Relaxed surfaces of Sr3Zn4Ni4 (Immm)

Miller indices refer to the conventional cell with roughly a = 14.6 Å, b = 7.0 Å, c = 4.3 Å. A slab's termination, or an adsorbate's site, needn't be the most stable one. Unless it was free, the lattice is the bulk crystal's, which may come from another functional.

A (100) slab (8 Ni, 6 Sr and 8 Zn atoms), relaxed in r2SCAN with the first 8 atoms held:
22
Lattice="4.3064 0 0 0 6.9147 0 0 0 27.5605" pbc="T T F"
Sr 2.153 3.457 11.09
Sr 2.153 0 12.883
Ni 0 2.305 12.883
Ni 0 4.609 12.883
Sr 2.153 3.457 14.677
Zn 0 1.29 15.247
Zn 0 5.625 15.247
Ni 2.153 0 15.925
Sr 0 0 7.4
Zn 2.153 2.17 8.451
Zn 2.153 4.745 8.451
Ni 0 3.457 8.827
Ni 2.153 0 9.575
Zn 0 1.286 10.317
Zn 0 5.628 10.317
Ni 0 3.457 16.809
Zn 2.153 2.175 17.457
Zn 2.153 4.74 17.457
Sr 0 0 18.155
Ni 2.153 1.174 19.624
Ni 2.153 5.741 19.624
Sr 0 3.457 19.874

A (110) slab (8 Ni, 6 Sr and 8 Zn atoms), relaxed in r2SCAN:
22
Lattice="4.3064 0 0 2.1532 7.7867 0 0 0 26.1987" pbc="T T F"
Sr 2.153 3.27 7.486
Zn 4.306 7.744 8.056
Ni 4.306 5.285 8.219
Ni 4.306 1.295 8.799
Zn 4.306 3.519 9.867
Sr 2.153 6.26 9.984
Zn 2.153 1.4 10.124
Ni 2.153 3.572 11.424
Ni 4.306 7.324 12.037
Zn 4.306 4.752 12.135
Sr 4.306 1.626 12.353
Sr 2.153 6.161 13.846
Zn 2.153 3.035 14.064
Ni 2.153 0.463 14.162
Ni 4.306 4.214 14.775
Zn 4.306 6.387 16.075
Sr 4.306 1.527 16.215
Zn 2.153 4.267 16.331
Ni 2.153 6.491 17.399
Ni 2.153 2.502 17.98
Zn 2.153 0.043 18.142
Sr 4.306 4.517 18.712
